Relaxed point defects in InGa5S6 (Cm)

Each is one defect in a periodic cell, named by the atoms that it adds and removes. Nearby atoms may have rearranged, and its site needn't be the most stable one. Unless it was free, the lattice is the bulk crystal's, which may come from another functional.

In in place of one S atom (Ga20In5S23, charge -1), relaxed in r2SCAN+rVV10:
48
Lattice="-5.2396 -5.4427 7.8353 -5.2396 5.4427 7.8353 -7.3306 -5.4427 -7.8336" pbc="T T T"
In -7.384 -5.451 -6.632
S -5.168 -1.911 -2.36
S -8.315 -3.621 -2.307
Ga -9.357 -5.452 -1.321
Ga -9.408 -1.759 -1.306
Ga -6.279 -3.588 -1.154
Ga -3.178 -1.773 -1.161
Ga -9.304 -1.254 1.085
Ga -12.608 -7.193 1.253
In -9.369 -5.456 1.276
Ga -12.418 -3.555 1.337
Ga -6.327 -3.621 1.296
Ga -3.145 -1.8 1.276
In -6.536 -0.195 1.28
S -11.529 -8.923 2.273
S -8.373 -3.34 2.28
S -11.319 -1.795 2.344
S -11.607 -5.437 2.403
S -5.104 -2.014 2.399
S -2.248 0.008 2.392
In -8.505 0.412 3.491
S -13.584 -5.431 5.386
S -4.195 3.622 5.446
S -7.411 -5.451 5.502
S -10.423 -3.593 5.466
S -4.248 -3.597 5.451
S -13.565 -1.815 5.468
S -7.331 -1.791 5.627
S -4.175 0.024 5.579
S -10.475 -0.03 5.722
S -7.248 1.821 5.781
Ga -11.459 -5.461 6.501
Ga -14.674 -3.64 6.466
Ga -8.41 -3.647 6.632
Ga -11.541 -1.905 6.645
Ga -5.209 -1.797 6.637
Ga -5.095 1.868 6.721
Ga -8.365 -0.016 6.755
Ga -14.868 -4.01 8.862
Ga -8.425 -3.655 9.088
Ga -11.565 -1.957 9.078
In -8.439 0.018 9.307
S -13.637 -2.233 10.046
S -10.441 -3.63 10.161
S -7.287 -1.962 10.242
S -10.771 -0.079 10.228
S -7.172 1.975 10.213
Ga -10.508 -0.005 14.28

In in place of one S atom (Ga20In5S23, charge -3), relaxed in r2SCAN+rVV10:
48
Lattice="-5.2396 -5.4427 7.8353 -5.2396 5.4427 7.8353 -7.3306 -5.4427 -7.8336" pbc="T T T"
In -7.352 -5.436 -6.608
S -8.393 -3.585 -2.203
S -5.193 -1.799 -2.237
Ga -9.408 -5.443 -1.301
Ga -6.121 -3.868 -1.224
Ga -3.127 -1.829 -1.189
Ga -9.407 -1.836 -1.126
Ga -12.613 -7.201 1.237
Ga -12.642 -3.695 1.233
Ga -6.312 -3.597 1.242
In -9.421 -5.436 1.284
Ga -9.411 -1.844 1.314
Ga -3.136 -1.827 1.283
In -6.205 -0.002 1.257
S -11.505 -1.954 2.348
S -11.481 -8.934 2.359
S -11.681 -5.44 2.402
S -5.13 -1.922 2.449
S -8.465 -0.005 2.376
S -2.222 0.012 2.392
S -8.346 -7.362 2.472
S -8.341 -3.519 2.485
In -10.722 -0.029 4.552
S -10.424 -3.653 5.549
S -7.261 1.914 5.523
S -7.352 -5.434 5.587
S -4.141 -3.633 5.593
S -13.617 -1.863 5.644
S -7.266 -1.875 5.558
S -4.204 -0.01 5.57
S -4.147 3.61 5.614
S -13.614 -5.454 5.657
Ga -8.758 0.032 6.247
Ga -11.437 -5.43 6.533
Ga -8.383 -3.593 6.636
Ga -5.267 -1.811 6.636
Ga -11.345 -1.589 6.629
Ga -5.289 1.782 6.636
Ga -14.645 -3.617 6.698
In -8.358 0.027 8.864
Ga -14.647 -3.601 9.141
Ga -8.394 -3.605 9.11
Ga -11.54 -1.868 9.09
S -7.28 -1.908 10.213
S -10.59 -0.004 10.181
S -10.37 -3.536 10.31
S -7.278 1.932 10.253
Ga -10.478 -0.003 14.332

In in place of one S atom (Ga20In5S23, charge +2, atomic moments summing to 0.6 μB), relaxed in r2SCAN+rVV10:
48
Lattice="-5.2396 -5.4427 7.8353 -5.2396 5.4427 7.8353 -7.3306 -5.4427 -7.8336" pbc="T T T"
In -7.338 -5.443 -6.675
S -8.298 -3.639 -2.348
S -5.211 -1.863 -2.313
Ga -9.425 -1.811 -1.445
Ga -9.395 -5.438 -1.348
Ga -3.173 -1.778 -1.154
Ga -6.301 -3.566 -1.132
Ga -9.346 -1.84 1.011
In -6.563 -0.044 1.124
In -9.415 -5.423 1.244
Ga -12.56 -7.252 1.276
Ga -12.527 -3.59 1.292
Ga -6.257 -3.62 1.317
Ga -3.163 -1.776 1.305
S -11.328 -9.013 2.293
S -8.33 -7.467 2.338
S -11.279 -1.829 2.298
S -11.639 -5.431 2.39
S -8.321 -3.422 2.355
S -5.232 -1.85 2.368
S -2.189 0.002 2.398
In -8.698 0.132 3.626
S -13.661 -5.452 5.319
S -4.217 -3.588 5.443
S -4.212 3.589 5.437
S -7.413 -5.447 5.516
S -10.459 -3.597 5.531
S -13.549 -1.8 5.475
S -4.204 0.005 5.56
S -7.358 -1.78 5.653
S -7.346 1.781 5.684
S -10.445 -0.005 5.77
Ga -11.57 -5.453 6.353
Ga -14.659 -3.64 6.358
Ga -5.201 -1.811 6.64
Ga -8.407 -3.657 6.67
Ga -11.552 -1.882 6.69
Ga -5.183 1.828 6.655
Ga -8.337 -0.009 6.844
Ga -14.675 -3.515 8.808
Ga -8.405 -3.67 9.134
Ga -11.499 -1.839 9.136
In -8.342 0.002 9.385
S -10.494 -3.623 10.177
S -7.22 -2.015 10.294
S -10.661 -0.013 10.303
S -7.203 2.017 10.291
Ga -10.504 -0.001 14.249

In in place of one S atom (Ga20In5S23, charge -2, atomic moments summing to 0.6 μB), loosely relaxed in r2SCAN+rVV10:
48
Lattice="-5.2396 -5.4427 7.8353 -5.2396 5.4427 7.8353 -7.3306 -5.4427 -7.8336" pbc="T T T"
In -7.356 -5.441 -6.635
S -8.378 -3.604 -2.219
S -5.215 -1.901 -2.207
Ga -9.445 -5.441 -1.323
Ga -9.41 -1.836 -1.156
Ga -3.131 -1.833 -1.179
Ga -6.228 -3.963 -1.122
Ga -12.637 -3.708 1.234
In -6.198 0.002 1.218
Ga -12.602 -7.204 1.254
In -9.43 -5.43 1.266
Ga -6.296 -3.62 1.324
Ga -9.403 -1.847 1.288
Ga -3.122 -1.823 1.29
S -11.461 -8.953 2.349
S -11.493 -1.957 2.319
S -8.45 -0.006 2.348
S -11.668 -5.443 2.414
S -5.134 -1.907 2.436
S -2.215 0.014 2.398
S -8.342 -7.357 2.452
S -8.344 -3.521 2.484
In -10.647 -0.065 4.504
S -4.222 -0.011 5.539
S -7.248 1.923 5.513
S -13.627 -5.455 5.614
S -7.4 -5.429 5.568
S -4.153 -3.629 5.575
S -10.465 -3.535 5.617
S -13.63 -1.859 5.621
S -7.252 -1.872 5.557
S -4.154 3.597 5.59
Ga -8.63 0.054 6.245
Ga -11.459 -5.442 6.492
Ga -5.25 -1.807 6.645
Ga -5.275 1.775 6.637
Ga -14.661 -3.633 6.675
Ga -8.381 -3.577 6.651
Ga -11.515 -1.52 6.719
In -8.319 0.029 8.884
Ga -14.638 -3.609 9.117
Ga -8.372 -3.602 9.117
Ga -11.517 -1.801 9.169
S -7.266 -1.91 10.23
S -10.379 -3.524 10.273
S -10.538 0.009 10.253
S -7.266 1.939 10.262
Ga -10.503 -0.01 14.3

Ga in place of one In atom (Ga21In3S24, charge -2), relaxed in r2SCAN+rVV10:
48
Lattice="-5.2396 -5.4427 7.8353 -5.2396 5.4427 7.8353 -7.3306 -5.4427 -7.8336" pbc="T T T"
S -8.335 -3.583 -2.275
S -5.185 -1.826 -2.265
Ga -9.449 -5.417 -1.36
Ga -6.262 -3.581 -1.178
Ga -9.44 -1.801 -1.193
Ga -3.011 -1.768 -1.071
In -9.486 -5.457 1.227
In -6.308 -0.011 1.235
Ga -12.52 -7.332 1.276
Ga -12.578 -3.661 1.307
Ga -6.319 -3.612 1.284
Ga -9.495 -1.783 1.257
Ga -3.193 -1.836 1.344
S -11.526 -9.061 2.271
S -11.506 -1.885 2.345
S -2.142 -0.018 2.333
S -8.332 -7.378 2.353
S -11.658 -5.499 2.445
S -8.366 -3.515 2.358
S -8.54 0.017 2.359
S -5.256 -1.928 2.461
S -4.102 -3.456 5.454
S -4.216 0.035 5.505
S -4.148 3.629 5.55
S -13.646 -5.422 5.561
S -7.356 -5.41 5.578
S -10.448 -3.581 5.565
S -13.554 -1.8 5.551
S -7.302 -1.815 5.563
S -10.49 0.027 5.574
S -7.291 1.864 5.611
Ga -11.507 -5.448 6.492
Ga -8.36 0.02 6.523
Ga -14.666 -3.577 6.642
Ga -5.187 -1.749 6.644
Ga -8.356 -3.623 6.651
Ga -11.503 -1.788 6.659
Ga -5.217 1.917 6.718
Ga -5.79 4.471 8.609
Ga -8.337 -3.673 9.098
Ga -14.784 -3.633 9.095
Ga -11.542 -1.821 9.107
In -8.398 -0.027 9.092
S -10.4 -3.524 10.196
S -7.261 -1.947 10.197
S -10.643 0 10.223
S -7.302 1.871 10.269
Ga -10.361 0.168 14.458

Ga in place of one S atom (Ga21In4S23, charge +1), relaxed in r2SCAN+rVV10:
48
Lattice="-5.2396 -5.4427 7.8353 -5.2396 5.4427 7.8353 -7.3306 -5.4427 -7.8336" pbc="T T T"
In -7.381 -5.445 -6.634
S -8.367 -3.624 -2.347
S -5.243 -1.832 -2.332
Ga -9.419 -5.439 -1.355
Ga -9.458 -1.789 -1.358
Ga -6.289 -3.632 -1.247
Ga -3.223 -1.695 -1.173
Ga -9.402 -1.735 1.116
In -6.926 -0.028 1.094
In -9.453 -5.441 1.244
Ga -6.314 -3.661 1.208
Ga -12.555 -7.292 1.321
Ga -12.557 -3.593 1.336
Ga -3.188 -1.734 1.265
S -5.291 -1.858 2.215
S -11.368 -9.035 2.336
S -8.342 -7.461 2.303
S -8.343 -3.424 2.311
S -11.365 -1.849 2.345
S -11.666 -5.444 2.412
S -2.246 0.016 2.429
Ga -6.465 0.095 3.896
S -13.737 -5.447 5.328
S -7.421 -5.437 5.459
S -10.494 -3.606 5.523
S -4.247 -3.59 5.496
S -13.614 -1.82 5.489
S -10.498 0.004 5.491
S -4.249 3.583 5.485
S -7.355 -1.829 5.638
S -4.298 0.008 5.588
S -7.368 1.858 5.699
Ga -11.635 -5.45 6.395
Ga -14.696 -3.659 6.486
Ga -8.439 -3.695 6.637
Ga -11.537 -1.796 6.588
Ga -8.479 -0.007 6.626
Ga -5.254 -1.852 6.707
Ga -5.244 1.866 6.726
Ga -14.631 -3.725 8.955
Ga -11.554 -1.785 9.042
Ga -8.4 -3.671 9.085
In -8.415 -0.002 9.187
S -10.526 -3.621 10.011
S -7.285 -1.974 10.228
S -10.685 -0.004 10.243
S -7.298 1.989 10.212
Ga -10.547 -0.002 14.278

Ga in place of one S atom (Ga21In4S23, charge +3), relaxed in r2SCAN+rVV10:
48
Lattice="-5.2396 -5.4427 7.8353 -5.2396 5.4427 7.8353 -7.3306 -5.4427 -7.8336" pbc="T T T"
In -7.341 -5.445 -6.649
S -8.327 -3.636 -2.331
S -5.248 -1.832 -2.267
Ga -9.435 -1.806 -1.416
Ga -9.421 -5.443 -1.348
Ga -6.285 -3.624 -1.186
Ga -3.176 -1.792 -1.173
Ga -9.439 -1.916 1.06
In -9.446 -5.441 1.24
In -6.543 -0.034 1.235
Ga -12.584 -7.258 1.281
Ga -6.258 -3.657 1.286
Ga -12.576 -3.63 1.281
Ga -3.146 -1.788 1.298
S -11.374 -8.999 2.334
S -8.331 -7.454 2.344
S -8.322 -3.448 2.345
S -11.35 -1.883 2.321
S -11.662 -5.443 2.389
S -5.22 -1.892 2.35
S -2.202 -0.004 2.4
Ga -8.271 -0.066 3.816
S -13.681 -5.45 5.366
S -7.413 -5.457 5.518
S -4.224 -3.599 5.469
S -13.57 -1.81 5.492
S -4.221 -0.009 5.531
S -4.22 3.573 5.476
S -10.493 -3.639 5.595
S -7.384 -1.759 5.64
S -10.385 -0.012 5.572
S -7.378 1.731 5.629
Ga -11.633 -5.463 6.415
Ga -14.675 -3.641 6.405
Ga -11.53 -1.825 6.639
Ga -5.202 -1.808 6.635
Ga -5.214 1.791 6.636
Ga -8.413 -3.678 6.667
Ga -8.409 -0.002 6.853
Ga -14.737 -3.473 8.871
Ga -8.39 -3.668 9.138
Ga -11.516 -1.801 9.108
In -8.388 -0.005 9.401
S -10.486 -3.582 10.156
S -7.238 -2.01 10.293
S -10.693 -0.017 10.334
S -7.23 1.998 10.298
Ga -10.515 -0.01 14.28

Ga in place of one S atom (Ga21In4S23, charge -1), relaxed in r2SCAN+rVV10:
48
Lattice="-5.2396 -5.4427 7.8353 -5.2396 5.4427 7.8353 -7.3306 -5.4427 -7.8336" pbc="T T T"
In -7.329 -5.453 -6.537
S -5.099 -1.784 -2.318
Ga -8.364 -3.576 -2.105
Ga -9.512 -5.552 -1.782
Ga -6.142 -3.629 -1.315
Ga -9.513 -1.726 -1.198
Ga -3.119 -1.784 -1.143
In -9.406 -5.394 0.906
Ga -6.177 -3.606 1.156
Ga -9.466 -1.675 1.247
In -6.304 -0.019 1.243
Ga -12.559 -7.26 1.322
Ga -12.538 -3.627 1.284
Ga -3.14 -1.8 1.31
S -8.292 -3.487 2.165
S -8.331 -7.256 2.318
S -11.561 -5.438 2.322
S -11.439 -8.959 2.437
S -11.455 -1.932 2.449
S -5.156 -1.918 2.414
S -2.231 0.004 2.464
S -8.482 0.051 2.481
S -13.663 -5.404 5.525
S -13.558 -2.005 5.475
S -10.393 -0.071 5.517
S -4.433 -0.087 5.518
S -7.378 -5.414 5.585
S -10.453 -3.627 5.599
S -4.155 -3.623 5.621
S -7.321 -1.93 5.573
S -7.33 1.833 5.616
S -4.272 3.652 5.551
Ga -11.548 -5.481 6.487
Ga -8.341 -0.071 6.53
Ga -11.527 -1.802 6.626
Ga -14.636 -3.666 6.698
Ga -8.402 -3.651 6.708
Ga -5.287 -1.877 6.705
Ga -5.233 1.82 6.656
Ga -11.529 -1.768 9.087
In -8.375 -0.033 9.115
Ga -14.629 -3.603 9.16
Ga -8.377 -3.628 9.17
S -10.439 -3.497 10.209
S -10.609 0.02 10.235
S -7.252 1.915 10.215
S -7.24 -1.95 10.318
Ga -10.518 0.007 14.386

Ga in place of one S atom (Ga21In4S23, charge -3), loosely relaxed in r2SCAN+rVV10:
48
Lattice="-5.2396 -5.4427 7.8353 -5.2396 5.4427 7.8353 -7.3306 -5.4427 -7.8336" pbc="T T T"
In -7.335 -5.438 -6.547
S -8.431 -3.574 -2.213
S -5.193 -1.786 -2.249
Ga -9.43 -5.443 -1.311
Ga -6.138 -3.866 -1.319
Ga -3.134 -1.827 -1.188
Ga -9.43 -1.831 -1.102
Ga -6.3 -3.61 1.168
Ga -12.599 -7.232 1.265
In -9.429 -5.437 1.266
Ga -12.625 -3.664 1.267
Ga -9.429 -1.834 1.343
Ga -3.141 -1.823 1.281
In -6.234 0 1.264
S -11.477 -8.936 2.424
S -8.316 -7.354 2.428
S -11.678 -5.442 2.405
S -8.314 -3.528 2.444
S -11.496 -1.951 2.418
S -5.147 -1.937 2.42
S -8.475 -0.006 2.413
S -2.238 0.013 2.403
Ga -10.703 -0.016 4.726
S -10.427 -3.659 5.544
S -7.27 -1.886 5.548
S -7.262 1.914 5.525
S -7.344 -5.437 5.598
S -4.159 -3.641 5.617
S -13.663 -1.874 5.628
S -4.237 -0.008 5.582
S -4.167 3.62 5.63
S -13.638 -5.454 5.666
Ga -8.757 0.024 6.171
Ga -11.456 -5.429 6.54
Ga -11.369 -1.584 6.524
Ga -8.388 -3.6 6.636
Ga -14.665 -3.622 6.724
Ga -5.28 -1.817 6.657
Ga -5.295 1.793 6.663
In -8.35 0.024 8.801
Ga -11.528 -1.848 9.005
Ga -8.394 -3.605 9.106
Ga -14.664 -3.614 9.171
S -10.581 -0.003 10.123
S -7.291 -1.896 10.202
S -7.295 1.917 10.238
S -10.386 -3.513 10.273
Ga -10.489 -0.005 14.388

Ga in place of one S atom (Ga21In4S23, charge +2, atomic moments summing to 0.6 μB), relaxed in r2SCAN+rVV10:
48
Lattice="-5.2396 -5.4427 7.8353 -5.2396 5.4427 7.8353 -7.3306 -5.4427 -7.8336" pbc="T T T"
In -7.359 -5.445 -6.634
S -8.371 -3.618 -2.352
S -5.255 -1.837 -2.309
Ga -9.433 -5.437 -1.392
Ga -9.463 -1.79 -1.38
Ga -6.293 -3.656 -1.237
Ga -3.213 -1.717 -1.186
Ga -9.419 -1.79 1.099
In -6.892 -0.032 1.125
In -9.474 -5.435 1.223
Ga -6.301 -3.673 1.218
Ga -12.562 -7.272 1.337
Ga -12.563 -3.604 1.341
Ga -3.16 -1.754 1.264
S -5.26 -1.868 2.215
S -11.37 -9.02 2.344
S -8.347 -7.439 2.305
S -8.34 -3.437 2.303
S -11.361 -1.861 2.347
S -11.658 -5.437 2.425
S -2.232 0.014 2.408
Ga -6.484 0.076 3.886
S -13.727 -5.439 5.345
S -7.424 -5.439 5.469
S -10.498 -3.609 5.546
S -4.254 -3.585 5.49
S -13.616 -1.819 5.477
S -10.498 -0.004 5.485
S -4.25 3.581 5.485
S -7.349 -1.808 5.624
S -4.344 0.004 5.575
S -7.361 1.826 5.674
Ga -11.633 -5.45 6.382
Ga -14.706 -3.643 6.453
Ga -8.43 -3.683 6.632
Ga -11.544 -1.786 6.599
Ga -8.489 -0.01 6.637
Ga -5.265 -1.858 6.719
Ga -5.254 1.868 6.727
Ga -14.665 -3.639 8.932
Ga -8.383 -3.658 9.09
Ga -11.551 -1.776 9.053
In -8.414 0 9.2
S -10.508 -3.61 10.018
S -7.282 -1.966 10.247
S -7.288 1.98 10.231
S -10.678 -0.006 10.267
Ga -10.546 -0.001 14.279

Ga in place of one S atom (Ga21In4S23, charge -2, atomic moments summing to 0.5 μB), relaxed in r2SCAN+rVV10:
48
Lattice="-5.2396 -5.4427 7.8353 -5.2396 5.4427 7.8353 -7.3306 -5.4427 -7.8336" pbc="T T T"
In -7.321 -5.452 -6.521
Ga -8.371 -3.567 -2.64
S -5.121 -1.773 -2.302
Ga -9.42 -5.41 -1.625
Ga -6.342 -3.616 -1.372
Ga -9.397 -1.873 -1.286
Ga -3.148 -1.801 -1.149
In -9.436 -5.449 1.008
Ga -6.223 -3.615 1.116
Ga -9.455 -1.745 1.182
In -6.293 -0.011 1.248
Ga -12.559 -7.261 1.334
Ga -12.561 -3.625 1.294
Ga -3.157 -1.815 1.293
S -8.301 -3.513 2.212
S -11.423 -8.963 2.443
S -8.305 -7.316 2.382
S -11.629 -5.432 2.382
S -11.448 -1.939 2.437
S -5.17 -1.926 2.404
S -8.492 0.013 2.44
S -2.243 -0.01 2.441
S -13.551 -1.951 5.537
S -10.407 -0.066 5.543
S -13.639 -5.374 5.566
S -7.366 -5.415 5.621
S -10.44 -3.606 5.601
S -4.142 -3.614 5.645
S -7.306 -1.913 5.601
S -4.374 -0.068 5.565
S -7.326 1.838 5.609
S -4.274 3.648 5.588
Ga -11.525 -5.458 6.496
Ga -8.358 -0.044 6.526
Ga -11.516 -1.794 6.647
Ga -14.608 -3.635 6.706
Ga -8.4 -3.64 6.71
Ga -5.256 -1.845 6.715
Ga -5.234 1.813 6.666
Ga -11.527 -1.791 9.11
In -8.388 -0.01 9.098
Ga -14.625 -3.614 9.153
Ga -8.38 -3.629 9.169
S -10.42 -3.509 10.24
S -10.618 0.016 10.224
S -7.271 1.923 10.236
S -7.259 -1.929 10.299
Ga -10.492 0.005 14.41

S in place of one In atom (Ga20In3S25, charge +1), loosely relaxed in r2SCAN+rVV10:
48
Lattice="-5.2396 -5.4427 7.8353 -5.2396 5.4427 7.8353 -7.3306 -5.4427 -7.8336" pbc="T T T"
S -8.383 -3.637 -2.284
S -5.271 -1.838 -2.286
Ga -9.445 -5.466 -1.278
Ga -6.311 -3.637 -1.185
Ga -3.209 -1.919 -1.243
Ga -9.372 -1.816 -1.22
S -12.718 -0.313 0.974
Ga -12.677 -3.734 1.176
Ga -3.176 -1.952 1.188
Ga -9.344 -1.711 1.216
In -9.417 -5.438 1.307
Ga -6.303 -3.599 1.294
In -6.295 0.031 1.282
Ga -12.497 -7.241 1.423
S -11.691 -1.763 2.046
S -1.917 -0.099 2.052
S -8.363 -3.431 2.41
S -5.132 -1.902 2.404
S -8.229 -7.325 2.463
S -11.642 -5.312 2.457
S -8.523 0.018 2.463
S -11.397 -8.79 2.568
S -7.282 -1.849 5.54
S -4.218 -0.101 5.537
S -7.352 1.786 5.458
S -7.441 -5.484 5.59
S -13.663 -5.416 5.564
S -10.47 -3.595 5.553
S -13.62 -1.875 5.624
S -10.551 -0.019 5.554
S -4.165 3.509 5.576
S -4.207 -3.685 5.773
Ga -11.537 -5.435 6.528
Ga -8.414 -0.03 6.473
Ga -8.402 -3.578 6.612
Ga -5.303 1.686 6.572
Ga -11.529 -1.821 6.696
Ga -14.626 -3.654 6.81
Ga -5.281 -1.81 6.786
Ga -8.308 -3.506 9.046
In -8.405 -0.019 9.074
Ga -11.479 -1.811 9.161
Ga -14.727 -3.561 9.271
S -10.285 -3.552 10.248
S -7.289 1.903 10.24
S -7.263 -1.899 10.288
S -10.612 0.035 10.264
Ga -10.551 -0.139 14.13

S in place of one In atom (Ga20In3S25, charge -1), loosely relaxed in r2SCAN+rVV10:
48
Lattice="-5.2396 -5.4427 7.8353 -5.2396 5.4427 7.8353 -7.3306 -5.4427 -7.8336" pbc="T T T"
S -8.355 -3.563 -2.253
S -5.192 -1.831 -2.243
Ga -9.436 -5.419 -1.357
Ga -6.281 -3.616 -1.154
Ga -9.446 -1.804 -1.068
Ga -3.136 -1.803 -1.06
S -11.9 0.053 0.624
Ga -12.706 -7.273 1.093
In -9.453 -5.442 1.227
Ga -6.283 -3.646 1.298
In -6.33 -0.029 1.3
Ga -12.529 -3.637 1.413
Ga -9.572 -1.861 1.39
Ga -3.08 -1.73 1.398
S -11.634 -9.213 1.887
S -11.682 -5.65 2.347
S -8.356 -7.377 2.389
S -8.282 -3.576 2.397
S -5.19 -1.943 2.41
S -8.591 0.016 2.389
S -2.195 0.016 2.448
S -11.374 -2.228 2.667
S -4.117 -3.443 5.392
S -13.581 -1.796 5.499
S -7.401 -1.82 5.489
S -4.254 0.111 5.54
S -13.672 -5.466 5.58
S -7.364 -5.397 5.649
S -10.461 -3.629 5.626
S -10.529 0.018 5.551
S -7.314 1.875 5.618
S -4.191 3.643 5.622
Ga -5.304 -1.726 6.504
Ga -8.409 0.02 6.508
Ga -11.547 -5.459 6.56
Ga -14.645 -3.586 6.584
Ga -11.541 -1.802 6.647
Ga -8.401 -3.582 6.749
Ga -5.263 1.859 6.775
Ga -14.63 -3.622 9.023
Ga -11.554 -1.818 9.111
In -8.395 -0.011 9.084
Ga -8.368 -3.721 9.203
S -10.461 -3.509 10.228
S -7.276 -1.936 10.215
S -10.614 -0.025 10.242
S -7.285 1.884 10.254
Ga -10.41 0.191 14.124

S in place of one In atom (Ga20In3S25, charge -3), loosely relaxed in r2SCAN+rVV10:
48
Lattice="-5.2396 -5.4427 7.8353 -5.2396 5.4427 7.8353 -7.3306 -5.4427 -7.8336" pbc="T T T"
S -5.255 -1.838 -2.298
S -8.385 -3.603 -2.203
Ga -9.468 -5.471 -1.294
Ga -6.274 -3.63 -1.186
Ga -3.149 -1.707 -1.171
Ga -9.527 -1.807 -1.117
In -9.485 -5.421 1.286
Ga -6.221 -3.609 1.253
Ga -12.445 -3.325 1.284
Ga -2.864 -1.536 1.252
In -6.272 -0.047 1.296
Ga -12.497 -7.347 1.35
Ga -9.566 -1.773 1.373
S -11.704 -5.426 2.347
S -8.247 -3.506 2.301
S -5.098 -1.952 2.332
S -11.497 -9.034 2.392
S -8.319 -7.345 2.378
S -8.5 0.024 2.405
S -11.268 -2.11 2.742
S -2.479 0.083 2.743
S -7.508 -5.41 5.331
S -4.086 3.488 5.319
S -10.505 -0.002 5.532
S -13.681 -5.456 5.605
S -4.192 -3.658 5.584
S -13.628 -1.865 5.57
S -7.327 -1.859 5.6
S -4.268 -0.066 5.608
S -7.293 1.882 5.637
S -10.447 -3.631 5.685
Ga -8.384 0.01 6.515
Ga -11.555 -5.485 6.565
Ga -11.546 -1.799 6.646
Ga -14.692 -3.652 6.729
Ga -8.321 -3.695 6.735
Ga -5.257 -1.869 6.74
Ga -5.159 1.87 6.691
S -5.609 4.771 8.236
Ga -11.56 -1.766 9.085
In -8.316 0.054 9.081
Ga -8.275 -3.716 9.214
Ga -14.784 -3.626 9.188
S -10.44 -3.463 10.124
S -7.21 2.02 10.12
S -7.252 -1.886 10.207
S -10.57 0.009 10.202
Ga -10.575 -0.169 14.017

S in place of one In atom (Ga20In3S25, charge -5), loosely relaxed in r2SCAN+rVV10:
48
Lattice="-5.2396 -5.4427 7.8353 -5.2396 5.4427 7.8353 -7.3306 -5.4427 -7.8336" pbc="T T T"
S -8.381 -6.029 -5.837
S -8.261 -3.703 -2.257
S -5.152 -1.911 -2.219
Ga -9.366 -5.563 -1.359
Ga -9.426 -1.893 -1.249
Ga -6.206 -3.761 -1.148
Ga -3.047 -1.777 -1.141
Ga -12.612 -7.266 1.149
In -6.253 0.107 1.149
In -9.395 -5.552 1.224
Ga -9.443 -1.85 1.174
Ga -12.559 -3.651 1.256
Ga -6.244 -3.686 1.296
Ga -3.026 -1.811 1.288
S -11.593 -9.029 2.098
S -11.697 -5.504 2.327
S -8.298 -3.561 2.308
S -11.378 -2.038 2.314
S -5.218 -1.893 2.301
S -8.506 -0.021 2.27
S -2.918 0.349 2.368
S -8.532 -7.393 2.677
S -10.262 -3.952 5.134
S -7.297 -1.823 5.444
S -10.435 0.062 5.392
S -13.443 -1.873 5.533
S -4.209 0.005 5.505
S -4.08 3.488 5.516
S -13.622 -5.466 5.593
S -4.077 -3.539 5.623
S -7.238 1.862 5.565
S -7.029 -5.459 5.975
Ga -11.421 -5.444 6.403
Ga -8.374 0.007 6.406
Ga -8.393 -3.684 6.454
Ga -11.181 -1.939 6.642
Ga -5.192 -1.815 6.559
Ga -5.133 1.831 6.636
Ga -14.614 -3.551 6.667
Ga -17.245 -5.447 7.768
Ga -8.705 -3.338 8.835
Ga -11.9 -1.358 9.029
In -8.483 0.001 8.99
Ga -14.718 -3.557 9.137
S -10.668 -3.25 10.06
S -7.339 -1.907 10.071
S -7.286 1.803 10.2
S -10.53 0.101 10.403

S in place of one In atom (Ga20In3S25, charge -2, atomic moments summing to 0.6 μB), relaxed in r2SCAN+rVV10:
48
Lattice="-5.2396 -5.4427 7.8353 -5.2396 5.4427 7.8353 -7.3306 -5.4427 -7.8336" pbc="T T T"
S -8.36 -3.595 -2.271
S -5.204 -1.835 -2.262
Ga -9.429 -5.437 -1.334
Ga -6.289 -3.629 -1.186
Ga -9.5 -1.824 -1.129
Ga -3.132 -1.785 -1.101
S -12.003 -0.074 0.534
Ga -12.582 -7.335 1.251
In -9.459 -5.427 1.254
Ga -6.296 -3.636 1.266
Ga -9.647 -1.792 1.325
In -6.339 -0.021 1.276
Ga -12.515 -3.525 1.358
Ga -3.088 -1.7 1.362
S -11.702 -5.501 2.335
S -8.298 -3.519 2.346
S -11.521 -8.982 2.357
S -8.337 -7.368 2.363
S -5.196 -1.941 2.373
S -8.587 0.012 2.353
S -2.249 0.008 2.502
S -11.376 -2.165 2.689
S -4.128 -3.478 5.386
S -4.152 3.558 5.426
S -13.592 -1.822 5.523
S -10.51 0.002 5.542
S -13.691 -5.45 5.604
S -7.369 -5.426 5.573
S -10.445 -3.634 5.629
S -7.346 -1.845 5.56
S -4.257 0.041 5.6
S -7.31 1.864 5.613
Ga -11.552 -5.464 6.542
Ga -8.392 0.006 6.512
Ga -14.709 -3.592 6.644
Ga -11.54 -1.81 6.639
Ga -5.253 -1.813 6.634
Ga -8.364 -3.635 6.743
Ga -5.218 1.89 6.72
Ga -14.785 -3.627 9.093
Ga -11.559 -1.814 9.095
In -8.376 -0.001 9.084
Ga -8.33 -3.73 9.198
S -10.452 -3.51 10.185
S -7.277 -1.925 10.209
S -10.615 -0.011 10.209
S -7.276 1.926 10.201
Ga -10.384 0.069 14.092
